Relaxed structures: amorphous SiO2/HfO2 with an oxide layer of 50% Ag and 50% Nd

Each slab has the added oxide between SiO2 below and HfO2 above. Learned potentials melted, quenched and relaxed it. DFT then relaxed only its middle, for up to 12 steps.

A slab (Ag4Hf24Nd4O104Si24), relaxed in r2SCAN:
160
Lattice="10.5 0 0 0 10.5 0 0 0 29" pbc="T T F"
O 6.117 7.909 5.348
O 3.55 8.438 5.287
O 8.722 7.001 5.519
O 0.806 8.001 5.481
O 2.307 5.9 5.728
O 5.354 0.035 5.946
Si 2.321 7.546 5.909
O 6.654 5.325 5.989
Si 4.986 8.916 5.973
Si 7.18 6.887 6.079
O 6.625 2.439 6.351
Si 10.06 7.42 6.385
O 7.717 10.283 6.815
Si 6.469 0.862 6.871
O 0.992 3.598 6.922
Si 6.401 3.985 6.932
Si 1.484 5.181 6.976
O 0.138 6.085 7.146
O 9.618 8.591 7.437
O 4.889 4.062 7.501
O 2.421 7.739 7.524
O 7.299 7.582 7.565
O 4.834 8.659 7.58
Si 8.091 9.01 7.802
O 7.447 4.266 8.131
O 2.571 5.163 8.202
Si 1.266 2.675 8.257
O 0.709 1.144 8.369
O 2.889 2.609 8.448
Si 3.432 8.661 8.374
O 2.777 10.134 8.366
O 6.251 1.048 8.495
Si 3.678 4.028 8.568
O 7.796 9.556 9.293
Si 1.556 0.139 9.362
O 0.671 3.583 9.5
Si 7.542 5.063 9.517
Si 6.726 0.173 9.847
O 3.567 7.928 9.777
O 6.186 5.915 9.899
O 8.806 6.023 9.854
O 0.752 9.325 9.931
O 4.252 4.234 10.052
O 1.914 5.833 10.45
O 7.612 3.892 10.635
O 1.999 0.996 10.661
Si 1.206 4.407 10.801
O 5.648 9.898 10.805
O 7.445 1.226 10.858
Si 5.078 5.302 10.911
Si 2.851 7.046 10.899
Si 9.367 6.092 11.398
Si 0.608 8.748 11.468
O 2.225 3.449 11.605
O 9.906 7.603 11.636
O 10.439 4.917 11.655
O 4.134 6.393 11.659
O 2.013 7.99 11.866
Si 1.914 1.889 12.035
Si 7.316 4.287 12.173
O 5.739 4.684 12.255
Si 7.433 1.382 12.476
O 8.198 5.629 12.483
Si 5.778 9.564 12.47
O 0.446 9.832 12.573
O 0.426 2.111 12.653
O 7.039 8.653 12.848
O 8.798 0.755 13.038
O 7.493 2.937 12.999
O 6.127 0.62 13.067
O 2.87 1.276 13.154
O 4.433 8.987 13.154
Si 10.035 1.509 13.841
Nd 9.099 8.961 14.041
Ag 4.375 2.404 14.241
Nd 4.707 6.639 14.173
Nd 2.433 9.665 14.349
O 2.801 5.306 14.522
O 0.833 8 14.543
O 0.214 0.38 14.84
O 9.477 2.535 14.94
O 6.28 5.499 15.079
O 10.313 5.193 15.379
Hf 1.333 6.337 15.422
O 8.07 0.191 15.544
Ag 2.009 3.449 15.459
O 6.061 2.671 15.585
O 8.721 7.561 15.739
Nd 8.183 4.537 15.784
O 3.35 7.699 15.827
O 4.27 0.247 15.937
Hf 6.336 0.884 16.261
Hf 9.692 1.088 16.594
Ag 4.747 4.307 16.562
O 0.998 2.126 16.874
O 8.078 2.262 17.255
O 1.605 6.287 17.491
Hf 8.492 8.044 17.533
O 6.959 9.384 17.463
O 2.012 9.476 17.471
O 9.823 9.708 17.508
O 7.736 6.062 17.715
Hf 3.499 0.483 17.765
Hf 3.243 7.634 17.822
O 3.259 2.491 18.046
O 5.46 0.969 18.166
O 4.699 6.262 18.165
O 4.349 9.201 18.596
Hf 1.356 2.622 18.799
O 10.074 4.101 18.834
O 10.121 1.363 18.854
O 10.014 7.622 18.928
Hf 0.698 9.475 18.987
Hf 6.405 6.015 19.098
Hf 8.567 2.596 19.154
Hf 0.601 5.889 19.201
Hf 6.181 9.804 19.184
Ag 5.014 3.19 19.257
O 2.013 0.689 19.511
O 7.15 4.167 19.609
O 1.993 4.424 19.643
O 1.967 7.807 19.577
O 7.05 7.871 19.6
O 7.481 0.862 19.687
O 3.654 2.579 21.258
O 8.903 2.577 21.257
O 3.655 6.068 21.257
O 8.904 6.074 21.256
O 3.657 9.569 21.252
O 8.91 9.571 21.256
O 1.124 2.572 21.448
O 1.125 6.071 21.448
O 6.38 9.57 21.445
O 6.375 2.574 21.451
O 6.376 6.071 21.453
O 1.13 9.572 21.455
Hf 2.241 0.823 21.737
Hf 7.493 0.824 21.733
Hf 2.245 4.323 21.739
Hf 7.494 4.322 21.739
Hf 2.244 7.821 21.735
Hf 7.496 7.821 21.738
Hf 4.907 2.572 22.844
Hf 10.155 2.572 22.842
Hf 4.907 6.07 22.845
Hf 10.158 6.071 22.842
Hf 4.909 9.569 22.837
Hf 10.157 9.571 22.844
O 3.61 0.824 23.208
O 8.858 0.826 23.209
O 3.611 4.329 23.218
O 8.862 4.329 23.215
O 3.614 7.822 23.207
O 8.864 7.824 23.214
O 0.8 0.823 23.266
O 6.051 0.819 23.258
O 0.805 4.319 23.265
O 6.055 4.318 23.269
O 0.806 7.819 23.265
O 6.056 7.823 23.265

A slab (Ag4Hf24Nd4O104Si24), relaxed in r2SCAN:
160
Lattice="10.5 0 0 0 10.5 0 0 0 29" pbc="T T F"
O 10.174 3.996 5.362
O 0.719 6.55 5.429
O 10.313 9.225 5.522
O 7.575 3.194 5.663
O 2.319 4.42 5.74
O 6.128 1.006 5.839
O 9.475 1.37 5.753
O 4.923 3.544 6.014
Si 0.816 5 5.994
Si 9.132 2.937 6.07
Si 0.765 8.012 6.133
O 2.261 8.677 6.193
Si 6.217 2.586 6.341
O 4.152 6.164 6.282
Si 10.264 0.127 6.406
O 5.412 8.695 6.416
Si 3.755 4.588 6.513
O 3.888 0.28 6.593
O 1.303 0.606 6.622
Si 5.433 10.312 6.734
Si 2.505 10.096 6.995
Si 4.936 7.294 7.159
O 0.504 5.069 7.592
O 6.242 6.45 7.606
O 9.269 3.171 7.674
O 0.287 7.834 7.677
O 9.679 10.195 7.869
O 6.409 2.52 7.966
O 8.171 8.088 8.027
O 3.454 4.271 8.076
O 6.099 10.469 8.217
Si 9.619 8.668 8.427
Si 9.75 4.507 8.459
O 4.032 7.667 8.463
O 8.523 5.543 8.585
Si 7.463 6.754 8.599
O 2.544 9.824 8.587
Si 6.594 1.3 9.027
Si 3.284 8.71 9.47
O 8.049 1.202 9.674
Si 3.109 4.201 9.651
O 2.121 2.897 9.938
O 10.189 4.02 9.939
O 2.138 5.472 9.902
O 9.842 8.652 10.007
O 6.9 6.961 10.09
O 5.549 1.384 10.274
O 2.152 7.996 10.329
O 4.274 9.511 10.492
O 10.45 1.488 10.592
Si 0.683 2.927 10.651
O 4.304 4.249 10.695
Si 8.907 1.232 11.048
Si 1.839 6.563 11.023
Si 4.853 0.314 11.241
O 0.355 6.382 11.633
Si 9.584 8.809 11.589
Si 7.15 6.89 11.685
O 8.833 10.266 11.8
O 3.69 1.114 12.072
O 8.456 7.737 12.051
O 8.363 2.187 12.212
O 0.696 3.326 12.237
Ag 9.023 4.53 12.188
O 7.019 5.424 12.308
O 2.763 6.517 12.368
O 5.825 7.597 12.385
O 5.929 10.257 12.361
O 0.358 8.807 12.544
Nd 4.655 5.199 12.69
Ag 2.252 9.78 13.091
Si 5.801 8.921 13.341
O 2.946 3.34 13.427
Si 3.734 1.899 13.504
Hf 0.768 6.954 13.602
Si 1.308 3.587 13.735
Nd 7.923 0.766 14.019
O 5.22 2.136 14.097
O 4.414 8.94 14.13
O 0.97 5.065 14.192
O 7.045 9.066 14.361
O 9.682 7.475 14.628
O 3.051 0.978 14.655
O 3.957 5.829 14.83
O 0.81 2.582 14.878
O 1.795 8.104 14.979
O 9.832 0.185 15.147
Hf 3.78 7.593 15.619
Ag 8.079 6.497 15.8
O 6.562 0.585 15.925
Hf 4.656 1.005 15.932
Hf 10.452 8.813 15.996
Ag 4.163 4.284 16.177
O 5.797 7.326 16.286
Hf 0.287 1.458 16.438
Hf 6.566 9.1 16.605
O 4.435 9.715 16.815
O 8.611 9.325 17.149
O 1.112 10.148 17.089
O 9.141 2.284 17.158
O 4.469 2.48 17.229
O 0.119 7.254 17.153
O 3.116 7.246 17.426
O 8.384 5.883 17.98
O 1.349 2.107 18.166
O 1.332 4.974 18.644
O 6.558 8.764 18.613
Hf 10.185 6.368 18.746
Nd 2.808 9.46 18.741
O 6.779 1.237 18.909
Hf 8.291 2.613 18.915
O 6.667 3.889 19.039
Hf 5.153 2.478 19.107
Hf 2.854 6.268 19.128
Hf 8.234 9.674 19.129
Nd 6.608 6.349 19.162
O 1.397 7.541 19.462
Hf 1.276 3.263 19.602
O 3.863 4.269 19.622
O 4.004 0.914 19.678
O 9.291 0.886 19.663
O 9.753 4.016 19.669
O 4.23 7.649 19.722
O 9.107 7.913 19.677
O 2.7 2.583 21.288
O 7.951 2.585 21.293
O 2.691 6.069 21.291
O 7.941 6.069 21.293
O 2.698 9.573 21.29
O 7.95 9.573 21.291
O 5.225 2.579 21.486
O 10.474 2.575 21.483
O 5.217 6.077 21.492
O 10.468 6.072 21.488
O 5.22 9.574 21.487
O 10.475 9.57 21.48
Hf 4.11 0.828 21.775
Hf 9.361 0.822 21.773
Hf 4.104 4.326 21.778
Hf 9.351 4.322 21.779
Hf 4.104 7.825 21.779
Hf 9.356 7.821 21.776
Hf 1.442 2.574 22.871
Hf 6.693 2.578 22.875
Hf 1.437 6.07 22.875
Hf 6.688 6.075 22.879
Hf 1.441 9.57 22.871
Hf 6.691 9.575 22.873
O 2.732 0.826 23.239
O 7.984 0.827 23.24
O 2.728 4.324 23.249
O 2.729 7.823 23.246
O 7.981 7.823 23.244
O 0.293 0.82 23.298
O 5.544 0.826 23.301
O 0.287 4.322 23.305
O 5.537 4.326 23.307
O 7.978 4.326 23.254
O 0.289 7.823 23.303
O 5.539 7.83 23.308

A slab (Ag4Hf24Nd4O104Si24), relaxed in r2SCAN:
160
Lattice="10.5 0 0 0 10.5 0 0 0 29" pbc="T T F"
O 3.506 0.895 5.142
O 6.03 0.002 5.27
O 0.724 1.404 5.293
O 8.492 1.073 5.37
O 3.828 8.836 5.581
Si 4.524 10.298 5.806
Si 2.151 1.126 6.025
Si 9.848 1.529 6.15
O 1.508 7.546 6.143
Si 7.138 0.727 6.215
O 7.426 4.479 6.199
O 4.62 3.964 6.255
O 1.972 4.996 6.351
O 9.909 5.659 6.433
O 9.697 3.078 6.556
Si 2.565 8.672 6.626
O 1.912 10.171 6.747
O 6.497 2.115 6.786
Si 0.924 6.165 6.817
O 2.488 2.455 6.921
Si 6.124 3.7 6.858
Si 3.104 3.962 6.922
Si 8.919 4.444 6.904
O 4.598 0.019 7.444
O 7.571 10.186 7.399
O 9.974 0.565 7.463
O 3.237 8.404 8.1
Si 8.942 10.105 8.281
O 6.092 4.233 8.401
O 3.309 4.565 8.387
O 0.801 6.593 8.386
O 8.658 4.427 8.523
O 9.435 8.549 8.516
Si 4.135 9.627 8.728
Si 4.72 4.493 9.242
Si 10.337 7.451 9.347
O 3.048 0.086 9.6
O 8.753 0.27 9.717
O 5.316 9.255 9.714
O 5.019 5.942 9.909
Si 8.806 4.872 10.081
O 9.445 6.367 10.146
O 4.655 3.248 10.263
O 0.848 8.152 10.382
O 0.881 1.513 10.781
O 9.724 3.756 10.84
Si 2.281 0.643 10.921
O 7.372 5.103 10.862
Si 6.17 6.19 11.046
O 6.718 7.702 11.109
Si 5.887 9.123 11.245
Si 8.493 0.124 11.292
O 6.92 10.361 11.509
Si 10.328 2.468 11.674
O 3.216 1.657 11.781
Si 4.037 3.063 11.755
Si 1.619 8.233 11.788
O 3.093 4.43 11.879
O 2.778 7.097 11.908
O 9.274 9.331 11.88
O 2 9.827 11.894
O 9.043 1.474 11.994
O 5.254 5.972 12.389
O 4.806 9.113 12.396
Si 3.627 5.834 12.519
O 5.116 3.03 12.91
O 0.607 7.899 13.045
O 0.459 2.912 13.093
Si 9.66 8.653 13.294
Ag 5.822 1.338 13.841
O 8.609 7.524 13.754
O 3.337 5.686 14.095
Ag 3.591 9.855 14.055
Ag 5.756 8.134 14.224
Ag 6.362 4.282 14.271
O 9.738 9.82 14.414
Nd 0.934 5.129 14.739
O 6.725 10.28 14.811
Nd 0.769 1.254 14.858
O 6.736 6.326 15.202
Si 8.271 6.79 15.212
O 9.342 5.606 15.412
O 2.074 10.084 15.5
O 1.644 3.25 15.836
Hf 8.265 10.24 15.838
O 9.264 1.448 16.017
Hf 4.082 5.842 15.995
O 5.053 4.06 16.219
O 2.128 6.468 16.177
O 8.536 8.065 16.29
O 4.625 7.701 16.466
Nd 2.169 8.602 17.238
O 6.827 1.986 17.744
Nd 8.952 3.084 17.67
Hf 1.965 3.409 17.797
O 0.285 4.606 17.806
O 7.301 9.904 17.769
O 3.96 10.076 17.832
O 7.172 4.592 17.931
O 3.506 4.96 17.86
O 10.44 9.523 17.899
Hf 5.436 8.701 18.02
Hf 5.436 3.397 18.092
O 0.784 1.879 18.289
O 3.578 2.299 18.303
Hf 8.74 8.45 18.368
O 6.911 7.452 18.687
O 4.234 7.611 19.099
O 1.675 6.933 19.214
O 9.211 6.825 19.31
Hf 0.104 0.394 19.433
O 8.93 1.632 19.446
Hf 3.854 0.662 19.495
Hf 7.102 0.803 19.455
Hf 0.257 5.578 19.526
Hf 7.345 5.681 19.52
Hf 3.436 5.954 19.59
O 5.491 1.937 19.865
O 5.402 4.78 19.861
O 5.524 9.851 19.904
O 1.994 10.197 19.895
O 1.942 4.362 19.972
O 8.953 4.435 20.007
O 8.865 9.657 20
O 0.195 0.442 21.637
O 3.69 0.44 21.641
O 7.194 0.441 21.643
O 0.196 5.691 21.634
O 3.681 5.691 21.634
O 7.186 5.69 21.63
O 0.195 3.164 21.836
O 3.693 3.164 21.834
O 7.197 3.165 21.831
O 0.189 8.416 21.829
O 3.689 8.415 21.835
O 7.19 8.415 21.826
Hf 1.944 4.282 22.122
Hf 5.443 4.281 22.115
Hf 8.947 4.279 22.118
Hf 1.939 9.532 22.122
Hf 5.441 9.532 22.125
Hf 8.941 9.532 22.121
Hf 0.195 1.693 23.225
Hf 3.694 1.695 23.225
Hf 7.196 1.698 23.225
Hf 0.189 6.946 23.219
Hf 3.686 6.943 23.219
Hf 7.188 6.945 23.214
O 1.942 0.401 23.597
O 5.443 0.402 23.598
O 8.948 0.402 23.595
O 5.447 2.844 23.645
O 1.94 5.652 23.596
O 5.436 5.652 23.584
O 8.94 5.654 23.585
O 1.935 8.095 23.649
O 5.441 8.092 23.647
O 8.937 8.094 23.646
O 1.946 2.844 23.652
O 8.944 2.845 23.652

A slab (Ag4Hf24Nd4O104Si24), relaxed in r2SCAN:
160
Lattice="10.5 0 0 0 10.5 0 0 0 29" pbc="T T F"
O 4.682 3.587 5.297
O 3.889 1.062 5.381
O 7.399 4.626 5.409
O 5.248 6.187 5.374
O 4.439 8.883 5.471
O 2.062 2.992 5.733
O 0.279 1.008 5.813
Si 5.783 4.693 5.792
Si 3.622 2.554 6.02
O 9.86 3.636 5.985
O 9.553 6.292 6.143
O 8.658 9.953 6.069
Si 5.192 7.603 6.169
Si 4.602 10.347 6.178
O 6.201 0.14 6.346
Si 0.587 2.57 6.305
Si 8.778 4.847 6.309
O 6.732 8.081 6.446
O 0.325 8.695 6.58
Si 10.162 10.208 6.611
Si 7.301 9.563 6.848
Si 10.303 7.266 7.234
O 5.727 4.439 7.384
O 4.367 7.405 7.539
O 3.867 2.398 7.639
O 4.069 10.345 7.723
O 1.017 6.368 7.85
O 0.714 2.523 7.921
O 8.222 4.952 7.856
O 10.142 0.188 8.165
Si 6.739 4.906 8.542
O 9.318 7.638 8.478
O 7.586 9.566 8.451
Si 4.22 1.172 8.665
Si 10.347 1.604 8.932
O 8.873 2.229 9.014
Si 4.479 6.776 9.012
O 5.849 5.994 9.277
O 5.67 0.953 9.368
O 3.111 5.968 9.36
Si 1.548 6.445 9.396
Si 8.517 8.688 9.486
O 6.905 3.771 9.731
O 3.323 1.634 9.928
O 4.647 8.037 10.043
O 7.336 7.784 10.142
O 1.524 7.948 10.063
O 0.627 1.323 10.297
Si 8.025 2.744 10.266
O 0.56 5.552 10.362
O 9.198 9.396 10.736
Si 6.047 0.729 10.924
Si 5.998 8.17 10.913
O 7.455 1.479 11.13
O 9.063 3.377 11.295
Si 3.603 2.301 11.409
O 6.099 9.709 11.464
O 8.55 5.86 11.577
O 3.684 3.84 11.734
Si 10.182 5.799 11.725
Si 1.492 8.178 11.684
Si 1.038 0.923 11.792
O 5.032 1.576 11.884
O 5.999 7.056 12.106
O 1.052 9.776 12.082
O 2.475 1.468 12.248
O 0.162 7.307 12.235
O 2.764 7.609 12.438
Si 7.369 6.269 12.644
O 0.012 1.755 12.738
Si 9.693 3.183 12.774
O 0.063 4.607 12.803
Nd 9.262 9.249 13.205
Ag 6.29 3.004 13.304
Nd 3.69 5.582 13.444
O 6.672 5.182 13.605
O 8.143 7.297 13.629
O 8.618 3.065 13.95
Ag 3.768 1.664 14.47
Ag 2.47 8.835 14.611
O 3.044 3.636 14.678
O 4.205 10.117 14.668
O 9.534 0.418 14.826
O 0.198 8.537 15.004
O 2.233 6.463 15.114
O 4.803 6.341 15.429
O 7.054 8.975 15.42
Ag 10.456 6.198 15.534
Nd 7.01 6.744 15.608
Hf 5.692 10.21 15.898
Nd 9.051 2.296 16.043
O 0.175 3.924 16.003
Hf 2.007 3.237 16.295
Hf 0.073 10.037 16.276
O 0.884 1.414 16.588
O 6.288 1.455 16.627
Hf 3.293 6.565 16.715
O 8.537 6.259 17.229
O 8.981 0.08 17.368
O 3.347 1.889 17.378
O 2.932 4.748 17.388
O 4.967 9.844 17.734
O 1.577 9.778 17.889
O 5.053 6.921 18.131
O 1.737 6.929 18.17
Hf 5.123 1.531 18.361
O 5.592 3.421 18.489
O 1.232 3.164 18.597
Hf 1.761 1.232 18.663
Hf 1.603 5.01 19.132
Hf 8.66 6.795 19.053
Hf 5.23 5.146 19.211
O 7.332 8.422 19.154
O 9.919 8.43 19.176
Hf 8.617 10.095 19.23
Hf 5.263 8.72 19.326
Hf 1.516 8.508 19.392
O 6.777 0.575 19.589
O 10.456 0.616 19.696
O 3.487 0.889 19.692
O 10.36 5.818 19.726
O 3.384 5.537 19.833
O 6.988 5.831 19.764
O 3.422 8.358 19.818
O 1.665 9.783 21.348
O 8.661 9.785 21.349
O 1.656 4.533 21.352
O 5.154 4.533 21.351
O 8.65 4.535 21.354
O 5.166 9.783 21.352
O 1.658 1.812 21.541
O 5.159 1.811 21.549
O 8.658 1.815 21.545
O 1.659 7.062 21.546
O 5.161 7.062 21.548
O 8.66 7.062 21.547
Hf 3.408 0.698 21.831
Hf 6.909 0.698 21.835
Hf 10.408 0.7 21.827
Hf 3.409 5.949 21.832
Hf 6.908 5.947 21.836
Hf 10.408 5.949 21.834
Hf 1.655 3.284 22.935
Hf 5.155 3.286 22.937
Hf 8.655 3.285 22.938
Hf 1.662 8.536 22.933
Hf 5.163 8.536 22.938
Hf 8.662 8.536 22.935
O 3.404 4.583 23.309
O 6.899 4.58 23.312
O 10.401 4.58 23.308
O 3.413 9.834 23.309
O 6.914 9.832 23.311
O 10.411 9.831 23.301
O 3.403 2.141 23.357
O 6.907 2.138 23.363
O 10.408 2.137 23.358
O 3.411 7.392 23.357
O 6.913 7.388 23.363
O 10.412 7.39 23.362

A slab (Ag4Hf24Nd4O104Si24), relaxed in r2SCAN:
160
Lattice="10.5 0 0 0 10.5 0 0 0 29" pbc="T T F"
O 6.951 3.549 5.219
O 6.337 0.711 5.289
O 8.089 6.135 5.545
O 4.456 2.57 5.59
O 9.718 8.455 5.602
Si 6.037 2.273 5.731
O 7.079 8.586 5.771
O 1.895 8.942 5.753
O 0.237 0.528 5.896
Si 8.378 7.651 6.137
O 2.039 2.406 6.226
Si 7.242 4.876 6.191
Si 0.393 9.435 6.195
Si 6.135 9.835 6.21
O 3.613 6.975 6.281
O 4.548 9.423 6.261
O 5.799 5.492 6.585
Si 3.227 8.515 6.608
O 9.952 2.892 6.717
Si 0.662 1.818 6.802
Si 3.451 2.865 6.845
O 3.433 4.455 7.128
Si 4.321 5.8 7.151
O 6.229 2.314 7.328
O 8.01 4.345 7.536
O 8.595 7.397 7.724
O 6.647 10.227 7.708
O 0.296 9.447 7.808
Si 8.977 3.139 8
O 2.76 8.645 8.182
Si 6.831 1.205 8.329
O 3.767 2.085 8.263
O 0.946 1.65 8.413
O 8.358 1.677 8.431
O 4.397 6.359 8.648
Si 1.286 8.733 8.87
O 0.512 7.299 9.046
Si 9.352 7.413 9.204
O 9.878 3.434 9.332
O 5.921 1.333 9.688
Si 4.393 1.965 9.711
Si 0.722 2.602 9.708
O 8.901 8.821 9.797
O 1.895 3.658 9.962
O 1.376 9.646 10.17
O 8.9 6.236 10.266
Si 4.266 6.709 10.277
O 4.477 3.406 10.403
O 3.438 0.934 10.471
Ag 7.007 8.117 10.619
Ag 9.14 0.043 10.885
O 3.176 5.676 10.893
O 5.703 6.467 10.897
O 3.68 8.143 10.946
Si 2.028 0.348 11.015
O 0.865 1.533 10.98
Si 3.094 4.094 10.958
Ag 6.43 0.182 11.617
O 9.373 4.21 11.905
Si 9.213 5.825 11.854
O 0.112 6.609 12.207
O 2.959 3.507 12.428
O 2.502 10.159 12.382
Si 3.263 8.703 12.452
O 8.494 1.137 12.592
Ag 5.947 5.999 13.012
O 7.275 9.004 12.977
O 8.198 6.237 13.057
O 2.198 7.753 13.206
Hf 9.377 2.797 13.278
O 4.629 8.968 13.31
O 10.324 9.065 13.316
Si 0.566 7.623 13.387
O 0.771 2.855 13.666
Si 2.288 3.281 13.879
Si 6.073 8.918 14.075
Hf 8.778 10.081 14.091
O 3.071 2.069 14.61
O 8.523 3.843 14.724
O 2.476 4.633 14.728
O 0.287 6.892 14.852
O 6.56 10.245 14.931
O 9.387 1.295 15.027
O 6.1 7.549 14.985
Nd 8.159 6.058 15.493
O 8.82 8.779 15.6
O 3.284 7.007 15.902
Si 3.793 1.776 16.015
Hf 1.684 5.901 15.955
O 5.202 2.578 16.149
O 4.183 0.223 16.216
Hf 9.111 2.803 16.424
O 0.289 4.221 16.428
O 5.901 5.413 16.846
Hf 4.981 7.085 16.768
Hf 6.059 0.293 16.89
O 7.631 1.653 17.23
O 2.74 2.119 17.262
Hf 9.825 8.545 17.282
O 8.035 4.256 17.361
O 6.035 8.812 17.473
O 9.145 6.746 17.607
O 1.297 8.392 17.573
O 2.227 5.213 17.843
Hf 1.354 3.354 17.915
Hf 6.123 3.403 17.871
O 10.148 2.387 18.192
O 5.482 1.472 18.422
O 9.11 9.788 18.496
O 4.205 7.037 18.776
O 4.494 3.922 18.965
O 4.021 9.644 19.204
Hf 2.281 8.657 19.258
Nd 8.465 5.396 19.394
Nd 8.624 1.191 19.507
Hf 5.76 8.612 19.489
Nd 3.6 1.44 19.588
Hf 3.263 5.332 19.592
O 7.19 3.413 19.759
O 1.903 3.489 19.863
O 6.813 6.906 19.921
O 1.603 10.383 19.935
O 1.795 6.825 20.004
O 6.75 10.234 19.984
O 5.198 1.617 21.564
O 10.449 1.617 21.557
O 5.199 5.117 21.564
O 10.449 5.118 21.558
O 5.199 8.616 21.563
O 10.45 8.617 21.559
O 2.476 1.612 21.759
O 7.724 1.612 21.759
O 2.477 5.112 21.757
O 7.725 5.113 21.758
O 2.478 8.612 21.755
O 7.727 8.611 21.759
Hf 1.364 3.362 22.042
Hf 6.613 3.363 22.048
Hf 1.364 6.862 22.041
Hf 6.613 6.862 22.048
Hf 1.365 10.362 22.043
Hf 6.614 10.361 22.048
Hf 3.949 1.611 23.148
Hf 9.202 1.612 23.143
Hf 3.948 5.112 23.148
Hf 9.201 5.112 23.144
Hf 3.949 8.611 23.146
Hf 9.202 8.61 23.145
O 5.245 3.364 23.522
O 10.496 3.363 23.514
O 5.245 6.865 23.521
O 10.497 6.865 23.516
O 5.245 10.364 23.52
O 10.496 10.366 23.515
O 2.804 3.363 23.57
O 8.056 3.363 23.57
O 2.803 6.862 23.569
O 8.056 6.861 23.572
O 2.804 10.362 23.57
O 8.056 10.362 23.571

A slab (Ag4Hf24Nd4O104Si24), relaxed in r2SCAN:
160
Lattice="10.5 0 0 0 10.5 0 0 0 29" pbc="T T F"
O 7.549 8.555 5.215
O 9.002 6.321 5.396
O 10.416 8.448 5.351
O 5.518 10.246 5.559
O 6.22 2.295 5.746
Si 8.935 7.883 5.756
O 3.552 1.296 5.856
O 8.865 1.651 5.939
O 2.024 6.709 6.008
O 2.268 9.375 5.968
O 0.997 1.225 6.085
Si 5.123 1.172 6.236
O 8.237 4.099 6.206
O 0.493 4.634 6.154
Si 1.264 8.144 6.255
Si 6.49 9.203 6.294
Si 9.44 5.14 6.424
Si 2.34 0.419 6.49
Si 7.66 2.62 6.458
Si 10.136 1.412 6.909
Si 1.809 5.321 6.875
O 5.609 8.139 7.149
O 3.163 4.462 7.177
O 7.305 10.165 7.342
O 8.773 8.165 7.364
O 9.89 0.076 7.788
O 0.75 8.021 7.804
O 5.156 1.197 7.874
O 10.246 2.674 7.938
O 9.471 5.821 7.902
O 2.434 0.303 8.1
O 7.465 2.416 8.062
Si 8.641 9.618 8.066
O 1.423 5.681 8.428
O 5.323 3.706 8.574
Si 4.047 4.688 8.569
O 4.529 6.225 8.58
Si 0.167 6.698 8.6
Si 5.025 7.752 8.625
Si 6.013 2.256 8.771
O 3.753 8.69 9.041
Si 2.929 10.027 9.443
Si 10.478 2.487 9.598
O 8.281 9.476 9.639
O 6.202 7.874 9.692
O 1.518 2.78 9.926
O 3.351 4.522 9.989
O 10.418 7.058 10.112
O 1.498 9.694 10.13
O 6.072 1.84 10.294
O 3.82 0.429 10.479
O 9.429 3.273 10.542
Si 7.084 8.87 10.579
O 10.257 1.087 10.757
Si 2.202 3.908 10.907
Si 5.235 0.815 11.246
O 1.045 4.973 11.273
O 6.163 9.979 11.276
Si 0.618 10.188 11.38
Si 0.658 6.522 11.482
O 7.649 7.955 11.79
O 9.872 9.266 11.823
Si 9.53 2.344 11.947
O 1.876 7.389 11.978
O 2.917 3.372 12.236
O 9.854 6.647 12.479
Si 9.08 8.065 12.528
O 8.116 2.117 12.599
O 5.013 1.47 12.68
O 1.517 10.377 12.66
O 0.278 2.546 12.908
Ag 3.798 4.992 13.207
Nd 2.71 1.49 13.633
O 4.512 6.69 14.038
Nd 2.634 8.003 14.015
Ag 0.589 4.285 14.122
O 8.793 8.317 14.103
Nd 6.547 2.701 14.171
O 3.742 9.986 14.495
O 0.869 6.237 14.824
Nd 6.479 7.092 14.982
Ag 8.39 10.362 14.975
O 6.979 4.904 15.586
Hf 10.169 7.549 15.631
O 1.081 8.862 15.575
O 5.276 1.29 15.669
O 7.863 1.816 15.682
O 2.185 2.173 15.674
Si 4.626 10.282 15.835
O 5.802 9.1 15.851
O 8.335 7.827 16.592
Ag 2.011 5.137 16.774
O 3.412 10.233 17.049
O 3.234 7.322 17.143
Hf 6.788 1.686 17.37
Hf 1.582 1.788 17.429
O 5.497 3.401 17.418
O 0.47 3.427 17.466
O 5.992 6.858 17.493
O 0.438 7.216 17.469
O 0.66 0.006 17.593
Hf 6.878 4.936 17.614
Hf 1.905 8.729 17.639
O 5.757 10.482 17.783
O 8.198 0.197 17.897
Hf 7.019 8.823 17.857
O 7.957 3.125 18.239
O 8.637 5.496 18.417
O 3.114 1.849 18.774
O 3.31 5.161 18.792
Hf 4.341 6.959 18.84
Hf 9.758 3.671 18.992
Hf 4.295 0.04 19.08
Hf 4.373 3.521 19.097
Hf 9.781 6.98 19.085
Hf 9.763 10.35 19.065
O 8.5 8.569 19.223
O 3.192 8.788 19.24
O 0.089 1.745 19.472
O 5.777 5.146 19.474
O 5.709 8.64 19.475
O 0.548 8.74 19.49
O 5.627 1.745 19.553
O 0.374 5.279 19.601
O 4.494 3.483 21.172
O 9.747 3.486 21.162
O 4.496 6.98 21.172
O 9.747 6.979 21.162
O 4.5 10.48 21.17
O 9.75 10.478 21.162
O 1.774 3.474 21.364
O 7.021 3.479 21.367
O 1.774 6.974 21.366
O 7.023 6.977 21.368
O 1.777 10.475 21.361
O 7.024 10.477 21.363
Hf 0.664 1.724 21.646
Hf 0.661 5.225 21.649
Hf 0.664 8.724 21.647
Hf 5.911 1.727 21.656
Hf 5.909 5.229 21.657
Hf 5.912 8.728 21.655
Hf 8.499 3.478 22.75
Hf 8.501 10.476 22.748
Hf 3.245 3.474 22.756
Hf 3.246 6.974 22.756
Hf 8.5 6.976 22.751
Hf 3.247 10.474 22.753
O 4.542 1.728 23.127
O 9.794 1.73 23.116
O 4.54 5.229 23.13
O 9.793 5.23 23.123
O 4.542 8.726 23.127
O 9.794 8.726 23.118
O 2.1 1.722 23.177
O 7.355 1.727 23.177
O 2.099 5.222 23.179
O 7.352 5.227 23.18
O 2.1 8.726 23.178
O 7.354 8.729 23.178
